Relaxed structures from a DFT study of SiH2(NHtBu)2 adsorbed on bare C54-TiSi2(001)

They can include metastable forms and reference structures, such as a clean host or a free molecule. Learned potentials proposed many of the starting structures, and made any amorphous part.

A slab (64 Si and 32 Ti atoms), relaxed in optB88-vdW with the first 48 atoms held:
96
Lattice="12.6778 0 0 -1.7814 12.6219 0 0 0 30.312" pbc="T T F"
Si 5.014 0.257 5.052
Ti 2.265 0.789 5.052
Si 12.195 1.321 5.052
Si 9.545 1.835 5.052
Ti 6.797 2.366 5.052
Si 4.05 2.899 5.052
Si 1.398 3.412 5.052
Ti 11.329 3.945 5.052
Si 8.581 4.476 5.052
Si 5.93 4.99 5.052
Ti 3.183 5.522 5.052
Si 0.434 6.054 5.052
Si 10.462 6.568 5.052
Ti 7.714 7.1 5.052
Si 4.966 7.632 5.052
Si 2.316 8.146 5.052
Ti -0.433 8.677 5.052
Si 9.498 9.21 5.052
Si 6.847 9.723 5.052
Ti 4.099 10.256 5.052
Si 1.351 10.787 5.052
Si -1.299 11.3 5.052
Ti 8.631 11.833 5.052
Si 5.883 12.365 5.052
Ti 0 0 7.201
Si 9.93 0.532 7.201
Si 7.279 1.046 7.201
Ti 4.532 1.578 7.201
Si 1.783 2.11 7.201
Si 11.811 2.623 7.201
Ti 9.063 3.156 7.201
Si 6.315 3.688 7.201
Si 3.665 4.201 7.201
Ti 0.916 4.733 7.201
Si 10.847 5.265 7.201
Si 8.196 5.779 7.201
Ti 5.448 6.311 7.201
Si 2.701 6.843 7.201
Si 0.049 7.357 7.201
Ti 9.98 7.889 7.201
Si 7.231 8.421 7.201
Si 4.581 8.934 7.201
Ti 1.834 9.466 7.201
Si -0.914 9.999 7.201
Si 9.113 10.512 7.201
Ti 6.364 11.045 7.201
Si 3.617 11.576 7.201
Si 0.966 12.089 7.201
Si 3.565 0.527 9.334
Si 5.51 2.629 9.347
Si 1.847 5.739 9.339
Ti 11.782 6.309 9.322
Si 6.374 7.382 9.343
Si 0.915 8.397 9.334
Ti 8.186 9.456 9.32
Si 2.765 10.532 9.35
Ti 6.331 0.018 9.401
Si 0.922 1.07 9.393
Si 8.119 2.079 9.394
Ti 2.743 3.137 9.438
Si -0.026 3.735 9.38
Si 9.979 4.243 9.354
Ti 7.257 4.732 9.444
Si 4.522 5.276 9.355
Si 9.036 6.893 9.374
Ti 3.639 7.899 9.426
Si 10.925 8.874 9.39
Si 5.405 10.057 9.362
Ti 0.031 11.03 9.408
Si 9.998 11.537 9.355
Si 7.31 12.026 9.366
Ti 10.853 1.583 9.45
Si 4.968 1.408 11.409
Ti 1.431 7.081 11.442
Si 11.474 0.045 11.508
Ti 8.831 0.755 11.474
Ti 0.356 2.41 11.493
Si 10.227 3.147 11.518
Ti 5.036 3.983 11.48
Si 2.284 4.653 11.542
Ti 9.467 5.604 11.474
Si 6.786 6.282 11.489
Si 4.226 6.45 11.508
Ti 5.811 8.708 11.453
Si 3.058 9.398 11.499
Si 0.443 9.475 11.479
Ti 10.459 10.181 11.485
Si 5.237 11.309 11.507
Ti 2.045 11.757 11.466
Si 7.667 3.114 11.559
Si -0.475 5.073 11.559
Si 11.417 7.463 11.597
Si 8.531 8.295 11.603
Si 7.743 10.629 11.578
Si -0.509 12.551 11.558
Si 2.869 2.447 12.102
